Relaxed structures from a DFT study of an O vacancy near the interface of amorphous HfO2 on amorphous InGa3Zn2O8

They can include metastable forms and reference structures, such as a clean host or a free molecule. Learned potentials proposed many of the starting structures, and made any amorphous part.

A periodic cell (Ga60Hf80In20O319Zn40, charge +1, net moment 1 μB), relaxed in HSE06:
519
Lattice="11 11 0 -11 11 0 0 0 25.96" pbc="T T T"
O 6.103 8.439 0.051
O -2.795 12.536 0.075
Ga 0.91 15.927 0.123
O -5.098 8.649 0.409
O 0.722 12.438 0.398
Ga 1.69 9.334 0.469
O 0.536 1.27 0.597
Ga -9.205 9.524 0.613
Ga 1.022 4.275 0.743
O 4.38 5.67 0.742
O 0.173 8.28 0.741
O 4.256 10.949 0.651
O -6.549 10.984 0.7
O 4.477 16.67 0.725
O -0.06 5.774 0.753
O -7.736 8.377 0.847
In -1.525 2.301 0.943
O 3.289 8.424 0.854
O -0.616 16.972 0.873
O 0.259 19.427 0.934
Zn 4.798 12.843 0.981
Zn -6.157 12.876 1.043
In -1.208 13.548 1.139
O -3.055 9.846 1.274
Zn -3.536 7.792 1.354
O 7.757 9.755 1.363
O -3.687 5.716 1.586
In -1.025 9.991 1.655
Zn -3.562 11.724 1.692
O 1.811 16.515 1.661
O -3.861 16.904 1.73
Zn 6.99 7.934 1.816
Zn 7.247 11.645 1.771
Ga -6.123 9.567 1.894
O 1.146 10.415 1.911
Zn 5.704 15.571 2.045
In -1.213 20.709 1.986
Ga 4.386 9.68 2.051
Ga 1.448 12.322 2.134
O 6.225 13.591 2.107
Zn -5.387 15.663 2.065
Ga 0.119 7.012 2.238
O -9.731 10.4 2.179
Ga -9.541 12.335 2.225
O 3.194 13.028 2.199
O 0.959 3.313 2.349
O -7.743 12.86 2.291
O -4.932 13.756 2.25
Ga 0.438 17.771 2.263
O -1.783 7.435 2.431
O 9.289 11.803 2.438
O 0.602 14.031 2.434
In 3.461 17.707 2.445
O -2.088 3.584 2.542
In 3.233 6.63 2.471
O -1.603 11.94 2.476
O -1.98 18.663 2.504
O -2.138 14.808 2.551
Zn 2.629 14.841 2.713
Ga -2.187 16.672 2.687
Ga -2.18 5.429 2.774
O 5.083 8 2.825
O -5.791 7.861 2.87
O -4.983 10.978 2.906
O 5.757 10.985 2.983
O 1.512 7.857 3.064
O 1.716 18.753 3.12
O -0.353 5.645 3.448
O 4.244 15.879 3.387
Zn 3.176 3.309 3.538
O -7.302 9.933 3.464
O 3.331 10.096 3.509
O 4.297 4.929 3.561
Zn 7.503 13.77 3.62
Zn -3.531 13.967 3.564
O -0.424 16.756 3.558
Ga -9.087 9.495 3.675
Ga 1.468 9.668 3.719
Zn -6.743 11.761 3.685
Zn 4.027 11.952 3.706
O -0.751 9.639 3.864
Ga 0.181 15.068 3.925
Ga 0.416 4.104 3.973
O 1.173 11.731 4.077
O -9.873 12.052 4.098
O -0.965 20.708 4.115
O -2.785 5.983 4.438
O -2.865 17.039 4.439
In -1.987 7.974 4.493
Ga -4.172 10.579 4.487
Ga 6.706 10.623 4.502
In -0.911 11.796 4.491
In 10.068 11.831 4.494
O 1.914 15.248 4.586
In -2.09 18.985 4.606
Ga -5.605 7.814 4.688
Ga 5.279 7.859 4.685
O -3.928 8.811 4.731
O 6.94 8.836 4.717
O 2.029 4.296 4.854
O 3.362 7.025 4.884
O 7.988 11.976 4.924
O 3.422 17.871 4.925
O -0.674 3.024 5.008
O -2.935 11.88 4.995
O -0.744 13.951 5.048
O -7.283 12.979 5.104
O 6.586 14.524 5.101
O -4.347 14.505 5.181
Ga 3.472 16.037 5.179
Ga 3.604 5.25 5.338
O 3.677 12.885 5.297
O 1.673 20.318 5.507
Ga -3.842 5.14 5.633
O 1.531 9.325 5.582
Ga -3.881 16.177 5.639
O -5.151 6.394 5.739
O 5.712 6.373 5.712
O -5.176 11.242 5.9
O 5.87 11.241 6.008
In 1.88 12.223 6.034
In -9.088 12.324 6.013
Ga 2.707 8.123 6.196
Zn -5.941 13.87 6.175
Zn 5.046 13.854 6.182
Ga 2.754 19.003 6.171
O -1.287 7.893 6.442
O -6.442 8.67 6.354
O 4.534 8.705 6.388
O -0.174 0.355 6.54
O -1.259 18.903 6.49
Zn -0.003 20.369 6.548
O -0.214 11.328 6.57
Zn -0.043 9.332 6.72
Ga -0.548 3.41 6.795
Ga -3.572 12.1 6.756
Ga 7.461 12.125 6.766
Ga -0.567 14.392 6.811
O 4.071 15.486 6.849
O 4.131 4.492 6.933
Ga -6.264 10.368 7.076
Ga 4.734 10.394 7.142
O 1.053 2.654 7.349
O -0.469 5.15 7.311
O -3.073 5.176 7.324
O -7.968 11.052 7.345
O 1.035 13.628 7.326
O -0.499 16.134 7.315
O -3.125 16.22 7.341
Zn -5.346 7.248 7.417
Zn 5.642 7.266 7.417
O 3.003 10.974 7.398
O -1.906 2.321 7.552
Ga -1.882 6.603 7.619
O -4.71 13.287 7.589
O -1.937 13.337 7.58
O 6.324 13.322 7.593
Ga -1.885 17.611 7.638
O 2.044 7.421 7.745
O 2.002 18.438 7.726
O -2.712 10.764 7.787
O 8.313 10.766 7.771
O -3.601 7.648 8.226
O 7.388 7.677 8.199
Ga 9.936 11.624 8.193
Ga -1.117 11.666 8.196
Zn 0.922 5.887 8.305
Zn 0.899 16.888 8.296
O -5.228 10.404 8.568
O 5.777 10.407 8.636
O 0.397 20.835 8.626
In -3.3 3.592 8.705
O 0.404 9.789 8.675
In -3.332 14.597 8.694
Ga -3.568 9.417 8.842
Ga 7.456 9.429 8.849
Ga 4.214 15.66 8.774
Ga 4.227 4.652 8.85
O 4.556 6.649 8.912
O -6.466 6.651 8.887
Ga 2.191 10.322 8.923
Ga -8.809 10.366 8.86
Zn 1.778 13.653 9.022
Zn 1.772 2.663 9.057
O -0.809 6.893 9.222
Zn -5.529 12.493 9.197
Zn 5.48 12.549 9.206
O -7.228 13.858 9.2
O 3.769 13.87 9.165
O -0.802 17.9 9.221
Ga 2.843 18.392 9.445
Ga 2.858 7.381 9.479
O -7.552 9.19 9.526
O 2.373 5.459 9.629
O 3.459 9.17 9.596
O -4.982 15.621 9.649
O 6.008 15.626 9.581
O 2.362 16.464 9.599
Ga -0.291 8.681 10.018
O -9.038 11.776 9.974
O 1.95 11.77 9.979
O -1.103 11.997 10.026
O 9.913 11.998 10.024
Ga -0.264 19.705 9.985
O -2.067 9.327 10.115
O 8.958 9.328 10.113
O -3.83 13.05 10.096
O 7.187 13.056 10.118
In -4.68 6.633 10.183
In 6.323 6.652 10.204
O -2.128 15.158 10.45
O -2.134 4.157 10.465
O -4.6 8.836 10.463
O 6.443 8.838 10.481
O 1.33 7.826 10.614
O 1.345 18.849 10.596
Ga -1.45 5.865 10.691
Ga -6.172 9.864 10.671
Ga 4.881 9.896 10.661
Ga -1.442 16.869 10.684
O 1.115 3.148 10.791
O -6.164 11.677 10.796
O 4.834 11.714 10.792
O 1.131 14.147 10.761
Ga -2.692 11.944 11.012
Ga 8.333 11.946 11.025
Zn 0.472 11.443 11.124
Zn -10.511 11.456 11.138
O -2.86 6.863 11.164
In -7.669 12.986 11.221
In 3.309 12.997 11.204
O -2.85 17.864 11.163
Ga 1.84 4.799 11.436
Ga 1.852 15.803 11.404
Zn -3.761 14.488 11.558
Zn 7.253 14.481 11.584
O 3.532 4.01 11.72
O -0.044 5.317 11.726
Ga -3.069 8.822 11.654
Ga 7.971 8.819 11.671
O 3.542 15.014 11.708
O -0.015 16.33 11.686
O -5.907 6.654 11.864
O 5.084 6.668 11.879
O 0.071 9.595 11.855
O 0.095 20.61 11.851
In -0.717 14.158 12.025
In -0.711 3.151 12.078
O -3.309 10.694 12.201
O 7.734 10.694 12.22
O -6.549 9.325 12.365
O 4.537 9.371 12.37
Ga 4.74 5.048 12.533
Ga 1.125 8.033 12.496
O -2.633 13.107 12.498
O 8.382 13.11 12.522
Ga 4.737 16.047 12.541
Ga 1.141 19.047 12.488
O 0.008 1.291 12.835
O 2.099 6.317 12.829
O -0.01 12.303 12.802
O 2.117 17.328 12.82
O -8.168 11.951 12.942
O 2.819 11.954 12.923
O -4.766 15.108 12.99
O 6.258 15.141 13.009
Zn -5.327 8.054 13.164
Zn 5.708 8.063 13.175
O -3.429 8.261 13.335
O 1.28 14.727 13.329
O 1.278 3.719 13.364
O -0.408 7.397 13.429
O 7.61 8.251 13.354
O -0.4 18.41 13.395
Zn -0.608 10.441 13.459
Zn 10.402 10.418 13.476
Zn -7.55 10.217 13.634
Zn 3.464 10.227 13.593
O -1.291 15.216 13.802
O -1.281 4.183 13.887
Hf 0.253 5.512 13.904
Hf 0.261 16.527 13.862
O 2.11 8.623 14.039
Hf 1.583 1.939 14.122
Hf -3.575 11.814 14.075
Hf 7.446 11.806 14.109
Hf 1.562 12.944 14.091
O 2.105 19.613 14.068
O 4.308 5.24 14.379
O 4.319 16.236 14.392
Zn -2.077 7.504 14.463
Zn -2.071 18.464 14.509
Hf 3.192 6.924 14.687
O -2.058 10.7 14.725
O 8.947 10.686 14.75
O -5.255 13.017 14.714
O 5.752 13.044 14.735
Hf 3.182 17.919 14.703
O -6.072 7.93 14.957
O 4.926 7.941 14.95
O 0.561 10.842 15.042
O -10.46 10.779 15.079
Hf -5.259 15.008 15.052
Hf 5.774 15.026 15.058
O -4.867 10.607 15.245
O 6.136 10.625 15.261
O -2.524 13.152 15.322
O 1.69 5.665 15.367
O 8.496 13.129 15.388
O 1.668 16.678 15.363
O -7.688 10.574 15.539
O 3.326 10.569 15.496
O -7.942 13.432 15.512
O 3.029 13.43 15.493
O -3.674 16.061 15.594
O -0.914 16.956 15.608
O -3.634 5.033 15.687
O -0.878 5.924 15.675
O 0.393 13.245 15.737
O 0.436 2.167 15.79
Hf -1.864 15.105 15.798
Hf -1.809 4.07 15.895
O -3.018 7.929 16.08
Hf 1.597 9.478 16.114
Hf 9.966 11.836 16.138
Hf -1.047 11.89 16.087
Hf -6.369 11.971 16.119
Hf 4.597 11.986 16.096
O -3.042 18.891 16.134
Hf -9.405 9.451 16.161
Hf -4.829 8.855 16.389
Hf 6.168 8.851 16.403
O 2.711 7.673 16.577
O 2.734 18.673 16.6
O 0.029 8.129 16.658
O 0.01 19.111 16.706
O -5.565 14.926 17.041
O -0.008 4.066 17.113
Hf 0.744 6.224 17.066
Hf 1.826 14.002 17.137
O 5.428 14.982 17.072
O -0.043 15.138 17.065
Hf 0.682 17.203 17.073
Hf 1.862 2.969 17.174
O -5.474 7.158 17.549
O 5.482 7.181 17.537
O -0.875 10.415 17.469
O 10.099 10.377 17.529
Hf -1.841 8.554 17.622
O -5.013 12.183 17.61
O 5.934 12.205 17.601
O -2.556 15.29 17.715
Hf -1.866 19.487 17.719
O -2.505 4.283 17.846
Hf -4.167 5.564 17.81
O -3.495 9.71 17.846
Hf -4.155 16.618 17.808
O -1.435 1.821 17.935
O -6.047 9.684 17.88
O 4.936 9.701 17.905
O 7.479 9.682 17.873
O -8.867 10.077 17.924
O 2.167 10.107 17.856
O -7.461 12.843 17.893
O -1.474 12.858 17.867
O 3.495 12.888 17.875
O 2.223 4.812 18.007
O 2.183 15.836 18.004
Hf -7.27 8.054 18.427
Hf 3.682 8.065 18.419
O 1.045 12.777 18.526
O 1.111 1.781 18.611
O -2.757 6.892 18.608
O -2.756 17.854 18.67
Hf -5.68 13.807 18.806
Hf 5.27 13.814 18.81
O -0.188 5.705 18.873
O 1.652 7.481 18.938
Hf -0.953 14.679 18.899
O -0.237 16.788 18.918
Hf -0.884 3.606 18.978
O 1.7 18.506 18.979
Hf -4.556 10.902 19.212
Hf 6.362 10.904 19.167
Hf -0.919 11.447 19.23
Hf 10.029 11.371 19.303
Hf -8.282 11.479 19.316
Hf 2.653 11.505 19.289
O -4.92 15.754 19.423
O -0.877 8.454 19.459
O 6.17 15.701 19.499
O -0.843 19.443 19.515
O 3.839 6.455 19.675
O 3.876 17.415 19.663
O -4.043 13.077 19.811
O 6.917 13.095 19.78
Hf 1.804 5.598 19.901
Hf 1.782 16.618 19.912
O -6.312 11.884 19.971
O 4.609 11.937 19.972
O -7.685 9.41 20.073
O 3.214 9.398 20.066
O -2.597 10.757 20.113
O 0.779 10.786 20.125
O 8.285 10.78 20.094
Hf -1.498 6.581 20.191
O -10.241 10.788 20.239
O 0.731 14.913 20.3
O -2.133 15.555 20.282
O 0.79 3.845 20.365
O -1.136 13.099 20.442
O -6.775 14.399 20.44
O 4.185 14.44 20.434
O -1.095 2.041 20.497
O -1.983 4.593 20.522
Hf 0.974 8.776 20.496
Hf -1.552 17.544 20.452
Hf 1.001 19.758 20.454
O -4.787 9.588 20.841
O 6.035 9.709 20.87
O 2.342 12.627 21.103
Hf 4.757 5.296 21.175
O 0.388 6.764 21.197
O -8.544 12.497 21.165
Hf 7.543 14.312 21.247
Hf 4.722 16.297 21.192
Hf -3.359 14.25 21.297
O 0.428 17.835 21.268
O -3.047 18.653 21.29
Hf 0.658 2.181 21.519
Hf 0.548 13.324 21.531
O -2.664 7.45 21.594
O 2.67 5.553 21.719
O 2.659 16.608 21.737
Hf -2.785 9.514 21.764
Hf 7.925 9.606 21.771
Hf 4.298 8.999 21.857
Hf -6.585 9.077 21.862
O -0.622 9.406 21.875
O -0.937 20.39 21.88
O -4.342 4.963 22.03
O 5.244 7.147 22.036
Hf -6.715 13.001 22.021
Hf 4.175 12.988 21.992
O -4.354 15.896 21.986
O -5.762 7.152 22.07
O 2.234 8.422 22.116
O 2.316 19.475 22.101
O 4.156 10.929 22.494
O -6.579 10.953 22.537
O 6.195 13.143 22.452
O -4.721 13.163 22.53
O -1.859 16.78 22.482
O -2.387 2.853 22.912
O -2.238 13.825 22.93
O -6.746 14.964 22.906
O 4.255 14.985 22.9
Hf -3.948 6.728 23.038
Hf 1.613 6.685 23.017
Hf -3.796 17.662 22.964
O 0.498 14.522 23.114
Hf 1.674 17.827 23.054
O 0.618 3.193 23.203
O 0.468 11.995 23.198
O 0.43 0.771 23.278
O -2.263 10.633 23.348
O -3.942 8.743 23.412
O 8.458 10.853 23.384
O 7.093 8.691 23.471
Hf -0.581 21.119 23.618
Hf -0.162 10.168 23.721
Hf -1.313 15.417 23.837
Hf -1.155 4.055 23.981
O 0.149 5.649 23.978
O 0.355 8.159 24.037
O -6.761 8.923 24.049
O 4.17 8.873 23.999
O -7.687 12.688 24.006
O 3.172 12.714 24.014
O 0.45 19.35 24.019
O -2.336 5.778 24.104
Hf 7.077 13.019 24.337
O 3.026 6.256 24.416
O 0.337 16.869 24.441
O 3.142 17.342 24.381
O 5.758 5.961 24.522
Hf 3.88 10.828 24.531
Hf -3.864 13.246 24.451
O -5.117 6.013 24.626
Hf -6.803 10.878 24.61
O 5.964 11.257 24.601
O -4.716 11.281 24.73
Hf 1.279 13.229 24.658
O -2.526 17.683 24.747
Hf 1.41 1.818 24.776
Hf 4.099 4.409 24.808
Hf 4.166 15.47 24.8
O 1.852 10.297 24.881
O -2.974 15.042 24.961
Hf -3.206 9.855 25.084
Hf -0.779 7.061 25.203
Hf 7.401 9.884 25.171
O -8.876 10.68 25.188
O 5.486 13.981 25.337
O -1.581 20.357 25.28
O -2.739 3.475 25.356
Hf 4.519 7.412 25.357
Hf -6.452 7.474 25.432
O -5.549 13.989 25.407
O 2.355 14.856 25.44
Hf -0.787 18.428 25.352
O -2.565 7.873 25.503
O -1.137 10.21 25.459
O -0.306 14.58 25.526
O -0.209 3.319 25.59
O 2.397 3.595 25.661
Zn -3.614 5.175 25.689
Zn -3.76 16.542 25.825
O 8.046 11.953 25.873
